Relaxed structures: Sc2Br4ICl

In Sc2Br4ICl, every Sc atom was replaced by Ga, Y, In or Bi. Each began in the structure of Sc2Br4ICl, and the atoms and the lattice relaxed within its symmetry.

Sc2Br4ICl (Cm), relaxed in LDA (GPAW):
{"group": "Cm", "cell": {"a": 6.567, "b": 11.369, "c": 6.596, "beta": 110.66}, "sites": [["Br", "4b", 0.2509, 0.1708, 0.7686], ["Br", "4b", 0.2742, 0.3197, 0.2535], ["Cl", "2a", 0.2041, 0, 0.2238], ["I", "2a", 0.2337, 0.5, 0.7211], ["Sc", "4b", 0.006, 0.1669, 0.0054]]}

Sc2Br4ICl (Cm), relaxed in vdW-DF3-opt1 (Quantum ESPRESSO):
{"group": "Cm", "cell": {"a": 6.669, "b": 11.536, "c": 6.732, "beta": 110.54}, "sites": [["Br", "4b", 0.2511, 0.1712, 0.7709], ["Br", "4b", 0.2723, 0.3205, 0.2505], ["Cl", "2a", 0.2047, 0, 0.2217], ["I", "2a", 0.2361, 0.5, 0.7241], ["Sc", "4b", 0.0062, 0.1668, 0.0058]]}

Sc2Br4ICl (Cm), relaxed in r2SCAN+rVV10 (our DFT code):
{"group": "Cm", "cell": {"a": 6.716, "b": 11.622, "c": 6.788, "beta": 110.45}, "sites": [["Br", "4b", 0.2512, 0.1721, 0.7732], ["Br", "4b", 0.2723, 0.3192, 0.2484], ["Cl", "2a", 0.2018, 0, 0.2193], ["I", "2a", 0.239, 0.5, 0.7262], ["Sc", "4b", 0.0061, 0.1669, 0.0057]]}

Ga2Br4ICl (Cm), relaxed in rVV10 (our DFT code):
{"group": "Cm", "cell": {"a": 6.57, "b": 11.336, "c": 6.614, "beta": 109.73}, "sites": [["Br", "4b", 0.2536, 0.1682, 0.7703], ["Br", "4b", 0.2664, 0.3168, 0.2476], ["Cl", "2a", 0.2018, 0, 0.2261], ["Ga", "4b", 0.0068, 0.1667, 0.0027], ["I", "2a", 0.2446, 0.5, 0.7326]]}

Ga2Br4ICl (Cm), relaxed in r2SCAN+D3(BJ) (our DFT code):
{"group": "Cm", "cell": {"a": 6.469, "b": 11.181, "c": 6.676, "beta": 109.33}, "sites": [["Br", "4b", 0.2542, 0.1707, 0.7788], ["Br", "4b", 0.266, 0.3158, 0.2397], ["Cl", "2a", 0.1977, 0, 0.2166], ["Ga", "4b", 0.0057, 0.1667, 0.0031], ["I", "2a", 0.2503, 0.5, 0.7402]]}

Ga2Br4ICl (Cm), relaxed in r2SCAN+rVV10 (our DFT code):
{"group": "Cm", "cell": {"a": 6.458, "b": 11.16, "c": 6.635, "beta": 109.4}, "sites": [["Br", "4b", 0.2541, 0.1702, 0.7772], ["Br", "4b", 0.266, 0.3162, 0.2412], ["Cl", "2a", 0.1991, 0, 0.2183], ["Ga", "4b", 0.0058, 0.1667, 0.0031], ["I", "2a", 0.249, 0.5, 0.7389]]}

Y2Br4ICl (Cm), relaxed in rVV10 (our DFT code):
{"group": "Cm", "cell": {"a": 7.166, "b": 12.344, "c": 6.842, "beta": 111.47}, "sites": [["Br", "4b", 0.2519, 0.1682, 0.7617], ["Br", "4b", 0.2764, 0.3197, 0.2611], ["Cl", "2a", 0.2037, 0, 0.2337], ["I", "2a", 0.2274, 0.5, 0.7132], ["Y", "4b", 0.0062, 0.1669, 0.0038]]}

Y2Br4ICl (Cm), relaxed in r2SCAN+D3(BJ) (our DFT code):
{"group": "Cm", "cell": {"a": 7.148, "b": 12.354, "c": 6.933, "beta": 111.04}, "sites": [["Br", "4b", 0.2511, 0.1715, 0.7674], ["Br", "4b", 0.2755, 0.3176, 0.2549], ["Cl", "2a", 0.1988, 0, 0.2266], ["I", "2a", 0.2359, 0.5, 0.72], ["Y", "4b", 0.0061, 0.1669, 0.0044]]}

Y2Br4ICl (Cm), relaxed in r2SCAN+rVV10 (our DFT code):
{"group": "Cm", "cell": {"a": 7.133, "b": 12.316, "c": 6.887, "beta": 111.1}, "sites": [["Br", "4b", 0.2514, 0.1706, 0.7656], ["Br", "4b", 0.2754, 0.3183, 0.2565], ["Cl", "2a", 0.2005, 0, 0.2286], ["I", "2a", 0.2335, 0.5, 0.7189], ["Y", "4b", 0.0062, 0.1669, 0.0042]]}

In2Br4ICl (Cm), relaxed in rVV10 (our DFT code):
{"group": "Cm", "cell": {"a": 6.892, "b": 11.902, "c": 6.727, "beta": 110.42}, "sites": [["Br", "4b", 0.2541, 0.1653, 0.761], ["Br", "4b", 0.2691, 0.3195, 0.2582], ["Cl", "2a", 0.2102, 0, 0.2369], ["I", "2a", 0.2338, 0.5, 0.7215], ["In", "4b", 0.0048, 0.1667, 0.0016]]}

In2Br4ICl (Cm), relaxed in r2SCAN+D3(BJ) (our DFT code):
{"group": "Cm", "cell": {"a": 6.812, "b": 11.782, "c": 6.811, "beta": 109.99}, "sites": [["Br", "4b", 0.2539, 0.1685, 0.7693], ["Br", "4b", 0.2685, 0.3178, 0.2499], ["Cl", "2a", 0.2047, 0, 0.2272], ["I", "2a", 0.2415, 0.5, 0.7298], ["In", "4b", 0.0045, 0.1666, 0.0023]]}

In2Br4ICl (Cm), relaxed in r2SCAN+rVV10 (our DFT code):
{"group": "Cm", "cell": {"a": 6.794, "b": 11.747, "c": 6.767, "beta": 110.05}, "sites": [["Br", "4b", 0.2539, 0.1678, 0.7675], ["Br", "4b", 0.2684, 0.3185, 0.2515], ["Cl", "2a", 0.2066, 0, 0.2291], ["I", "2a", 0.2396, 0.5, 0.7284], ["In", "4b", 0.0046, 0.1667, 0.0023]]}

Bi2Br4ICl (Cm), relaxed in rVV10 (our DFT code):
{"group": "Cm", "cell": {"a": 7.272, "b": 12.525, "c": 6.859, "beta": 111.28}, "sites": [["Bi", "4b", 0.0024, 0.1669, 0.0016], ["Br", "4b", 0.255, 0.1637, 0.7498], ["Br", "4b", 0.2733, 0.326, 0.2706], ["Cl", "2a", 0.2199, 0, 0.2479], ["I", "2a", 0.2187, 0.5, 0.7081]]}

Bi2Br4ICl (Cm), relaxed in r2SCAN+D3(BJ) (our DFT code):
{"group": "Cm", "cell": {"a": 7.223, "b": 12.491, "c": 6.949, "beta": 110.85}, "sites": [["Bi", "4b", 0.0026, 0.1666, 0.0027], ["Br", "4b", 0.2535, 0.1683, 0.7572], ["Br", "4b", 0.2726, 0.3232, 0.2624], ["Cl", "2a", 0.2128, 0, 0.2391], ["I", "2a", 0.2299, 0.5, 0.7162]]}

Bi2Br4ICl (Cm), relaxed in LDA (GPAW):
{"group": "Cm", "cell": {"a": 7.1, "b": 12.232, "c": 6.672, "beta": 111.15}, "sites": [["Bi", "4b", 0.0024, 0.1669, 0.0002], ["Br", "4b", 0.2553, 0.1639, 0.749], ["Br", "4b", 0.2765, 0.3222, 0.2726], ["Cl", "2a", 0.212, 0, 0.2505], ["I", "2a", 0.2196, 0.5, 0.706]]}

Bi2Br4ICl (Cm), relaxed in vdW-DF3-opt1 (Quantum ESPRESSO):
{"group": "Cm", "cell": {"a": 7.164, "b": 12.369, "c": 6.845, "beta": 110.93}, "sites": [["Bi", "4b", 0.0028, 0.1668, 0.0025], ["Br", "4b", 0.2541, 0.1657, 0.7514], ["Br", "4b", 0.2714, 0.3262, 0.2676], ["Cl", "2a", 0.2199, 0, 0.2451], ["I", "2a", 0.2233, 0.5, 0.7118]]}

Bi2Br4ICl (Cm), relaxed in r2SCAN+rVV10 (our DFT code):
{"group": "Cm", "cell": {"a": 7.203, "b": 12.435, "c": 6.909, "beta": 110.9}, "sites": [["Bi", "4b", 0.0027, 0.1668, 0.0025], ["Br", "4b", 0.2536, 0.1673, 0.7554], ["Br", "4b", 0.2726, 0.3241, 0.264], ["Cl", "2a", 0.215, 0, 0.2409], ["I", "2a", 0.2272, 0.5, 0.7154]]}

In2Br4ICl (Cm), held on the lattice of Sc2Br4ICl, relaxed in HSE06+D3 (VASP):
{"group": "Cm", "cell": {"a": 6.764, "b": 11.727, "c": 7.019, "beta": 110.04}, "sites": [["Br", "4b", 0.2319, 0.1814, 0.7571], ["Br", "4b", 0.2472, 0.3307, 0.224], ["Cl", "2a", 0.2932, 0.5, 0.78], ["I", "2a", 0.2573, 0, 0.2638], ["In", "4b", 0.4957, 0.3335, 0.997]]}

In2Br4ICl (Cm), held on the lattice of Sc2Br4ICl, relaxed in rVV10 (our DFT code):
{"group": "Cm", "cell": {"a": 6.759, "b": 11.679, "c": 6.76, "beta": 110.84}, "sites": [["Br", "4b", 0.2521, 0.1634, 0.7592], ["Br", "4b", 0.2687, 0.3237, 0.2592], ["Cl", "2a", 0.2221, 0, 0.2386], ["I", "2a", 0.2264, 0.5, 0.7195], ["In", "4b", 0.005, 0.1667, 0.0025]]}

In2Br4ICl (Cm), held on the lattice of Sc2Br4ICl, relaxed in r2SCAN+D3(BJ) (our DFT code):
{"group": "Cm", "cell": {"a": 6.726, "b": 11.642, "c": 6.817, "beta": 110.42}, "sites": [["Br", "4b", 0.2525, 0.1669, 0.7678], ["Br", "4b", 0.2689, 0.3204, 0.2512], ["Cl", "2a", 0.2128, 0, 0.2291], ["I", "2a", 0.2354, 0.5, 0.7276], ["In", "4b", 0.0045, 0.1666, 0.0027]]}

In2Br4ICl (Cm), held on the lattice of Sc2Br4ICl, relaxed in r2SCAN+rVV10 (our DFT code):
{"group": "Cm", "cell": {"a": 6.716, "b": 11.622, "c": 6.788, "beta": 110.44}, "sites": [["Br", "4b", 0.2525, 0.1666, 0.7665], ["Br", "4b", 0.2687, 0.3209, 0.2522], ["Cl", "2a", 0.214, 0, 0.2302], ["I", "2a", 0.2343, 0.5, 0.7269], ["In", "4b", 0.0046, 0.1666, 0.0027]]}
